Relaxed structures from a DFT study of gaseous SiEt2Cl; name: chlorodiethylsilicon

They can include metastable forms and fragments. An ion may have rearranged or come apart. Learned potentials proposed many of the starting structures.

The neutral form of SiEt2Cl (4 C, 1 Cl, 10 H and 1 Si atoms, doublet), relaxed in ωB97X-D3(BJ):
16
pbc="F F F"
Si 0.871 -0.665 -0.025
C 1.127 1.268 2.088
C 0.113 0.53 1.209
H 1.84 1.838 1.473
H 0.63 1.976 2.77
H 1.711 0.564 2.702
H -0.489 1.25 0.625
H -0.602 -0.044 1.825
C -1.31 -0.522 -1.868
C -0.425 -1.507 -1.091
H -2.038 -1.053 -2.503
H -1.88 0.132 -1.189
H -0.704 0.126 -2.521
H -1.036 -2.144 -0.428
H 0.094 -2.191 -1.783
Cl 2.099 0.443 -1.283

The cation of SiEt2Cl (4 C, 1 Cl, 10 H and 1 Si atoms, charge +1, singlet), relaxed in ωB97X-D3(BJ):
16
pbc="F F F"
Si 0.162 0.117 -0.181
C 1.647 1.373 1.921
C 0.502 0.405 1.589
H 1.454 2.379 1.522
H 1.756 1.457 3.011
H 2.604 1.02 1.511
H -0.463 0.728 2.028
H 0.672 -0.603 2.019
C -1.293 -1.099 -2.325
C -1.198 -0.929 -0.802
H -2.148 -1.743 -2.573
H -1.439 -0.134 -2.83
H -0.387 -1.567 -2.737
H -2.122 -0.491 -0.373
H -1.089 -1.899 -0.278
Cl 1.341 0.987 -1.501

The anion of SiEt2Cl (4 C, 1 Cl, 10 H and 1 Si atoms, charge -1, singlet), relaxed in ωB97X-D3(BJ):
16
pbc="F F F"
Si 0.108 -0.466 -0.781
C -1.55 1.807 -1.554
C -1.127 0.962 -0.35
H -1.994 1.174 -2.343
H -2.287 2.594 -1.3
H -0.672 2.304 -1.999
H -0.69 1.608 0.434
H -2.016 0.474 0.099
C 1.647 -2.004 1.163
C 0.508 -0.989 1.04
H 1.838 -2.324 2.206
H 1.432 -2.91 0.569
H 2.584 -1.578 0.768
H -0.428 -1.42 1.449
H 0.734 -0.089 1.644
Cl 1.913 0.858 -1.046
